Relaxed surfaces of PbClI (P4/nmm)

Miller indices refer to the conventional cell with roughly a = 4.6 Å, c = 8.5 Å. A slab's termination, or an adsorbate's site, needn't be the most stable one. Unless it was free, the lattice is the bulk crystal's, which may come from another functional.

A (100) slab (6 Cl, 6 I and 6 Pb atoms), relaxed in r2SCAN+rVV10 with the first 6 atoms held:
18
Lattice="4.6633 0 0 0 8.3742 0 0 0 26.0784" pbc="T T F"
Cl 3.498 0 11.873
I 1.166 3.009 11.873
Pb 1.166 6.545 11.873
Cl 1.166 0 14.205
Pb 3.498 1.829 14.205
I 3.498 5.366 14.205
Cl 3.498 7.808 6.576
I 1.166 2.897 7.296
Pb 1.166 6.466 7.426
Pb 3.498 2.049 9.386
Cl 1.166 8.298 9.416
I 3.498 5.315 9.631
I 1.166 3.059 16.447
Cl 3.498 0.077 16.662
Pb 1.166 6.325 16.692
Pb 3.498 1.908 18.652
I 3.498 5.478 18.782
Cl 1.166 0.566 19.502

A (211) slab (12 Cl, 12 I and 12 Pb atoms), relaxed in r2SCAN+rVV10 with the first 14 atoms held:
36
Lattice="9.5851 0 0 4.5376 9.3885 0 0 0 26.1199" pbc="T T F"
I 6.389 5.598 10.815
I 0.927 0.131 11.257
Cl 11.287 9.022 11.542
Pb 10.616 3.555 11.984
Pb 8.554 8.026 12.112
Cl 7.884 2.56 12.554
I 4.121 2.062 12.839
I 3.196 5.983 13.281
Cl 9.018 5.486 13.566
Pb 8.347 0.019 14.008
Pb 6.285 4.49 14.136
Cl 10.152 8.412 14.578
I 6.389 7.914 14.863
I 10.512 2.447 15.305
Cl 11.006 6.328 7.114
I 5.453 7.238 7.055
Cl 7.788 0.197 8.251
Pb 0.852 0.911 8.315
Pb 8.504 5.997 8.317
I 8.611 9.102 8.884
Pb 12.724 6.818 9.145
I 3.146 3.554 9.237
Cl 8.921 3.184 9.265
Pb 6.197 2.039 10.275
Cl 10.137 6.09 10.534
Cl 6.765 1.956 15.586
Pb 10.704 6.006 15.845
I 4.17 4.492 16.883
Cl 7.98 4.861 16.854
Pb 4.178 1.228 16.975
I 12.828 8.332 17.236
Pb 8.397 2.048 17.803
Pb 6.465 7.135 17.805
Cl 9.113 7.848 17.869
Cl 5.896 1.718 19.006
I 1.863 0.807 19.065

A (101) slab (8 Cl, 8 I and 8 Pb atoms), relaxed in r2SCAN+rVV10 with the first 10 atoms held:
24
Lattice="4.6633 0 0 0 9.5851 0 0 0 30.4598" pbc="T T F"
Cl 1.166 3.346 12.174
I 1.166 9.168 12.748
I 3.498 5.975 13.638
Cl 3.498 2.211 14.211
Pb 1.166 3.81 15.101
Pb 3.498 9.064 15.358
Cl 1.166 1.077 16.248
I 1.166 6.899 16.822
I 3.498 3.706 17.712
Cl 3.498 9.528 18.286
Pb 3.498 3.968 7.595
Cl 1.166 5.627 7.642
I 1.166 1.789 8.562
I 3.498 8.195 9.592
Cl 3.498 4.524 10.138
Pb 1.166 6.505 10.924
Pb 3.498 1.805 11.341
Pb 1.166 1.484 19.119
Pb 3.498 6.369 19.536
Cl 1.166 8.35 20.322
I 1.166 4.679 20.868
I 3.498 1.499 21.897
Cl 3.498 7.247 22.818
Pb 1.166 8.906 22.865

A (111) slab (10 Cl, 10 I and 10 Pb atoms), relaxed in r2SCAN+rVV10 with the first 10 atoms held:
30
Lattice="6.595 0 0 3.2975 9.0001 0 0 0 28.4205" pbc="T T F"
I 3.297 3.18 11.574
Pb 6.595 4.278 12.006
Pb 3.297 7.682 13.346
I 6.595 8.779 13.779
Cl 4.946 5.376 14.21
Cl 8.244 5.376 14.21
I 6.595 1.972 14.642
Pb 3.297 3.069 15.074
Pb 6.595 6.474 16.415
I 3.297 7.571 16.847
I 3.297 2.152 7.593
Pb 6.595 1.1 7.712
Cl 4.922 7.762 7.865
Cl 8.268 7.762 7.865
I 6.595 4.344 8.62
Pb 3.297 5.473 9.091
Pb 6.595 8.778 9.853
I 6.595 0.967 10.74
Cl 4.949 6.605 11.111
Cl 8.241 6.605 11.111
Cl 1.646 4.147 17.31
Cl 4.949 4.147 17.31
I 3.297 0.784 17.681
Pb 6.595 1.974 18.567
Pb 3.297 5.278 19.329
I 6.595 6.408 19.801
Cl 1.673 2.989 20.555
Cl 4.922 2.989 20.555
Pb 3.297 0.651 20.709
I 3.297 8.599 20.827

A (100) slab (10 Cl, 10 I and 10 Pb atoms), relaxed in r2SCAN+rVV10 with the first 12 atoms held:
30
Lattice="4.6633 0 0 0 8.3742 0 0 0 35.4051" pbc="T T F"
Cl 1.166 0 14.205
Pb 3.498 1.829 14.205
I 3.498 5.366 14.205
Cl 3.498 0 16.537
I 1.166 3.009 16.537
Pb 1.166 6.545 16.537
Cl 1.166 0 18.868
Pb 3.498 1.829 18.868
I 3.498 5.366 18.868
Cl 3.498 0 21.2
I 1.166 3.009 21.2
Pb 1.166 6.545 21.2
Cl 3.498 7.808 6.601
I 1.166 2.905 7.272
Pb 1.166 6.465 7.459
Pb 3.498 2.072 9.35
Cl 1.166 8.315 9.427
I 3.498 5.317 9.661
Cl 3.498 0.008 11.838
I 1.166 2.974 11.88
Pb 1.166 6.622 11.942
Pb 3.498 1.753 23.463
I 3.498 5.4 23.525
Cl 1.166 8.366 23.567
I 1.166 3.057 25.744
Cl 3.498 0.059 25.979
Pb 1.166 6.302 26.055
Pb 3.498 1.909 27.946
I 3.498 5.469 28.133
Cl 1.166 0.567 28.804
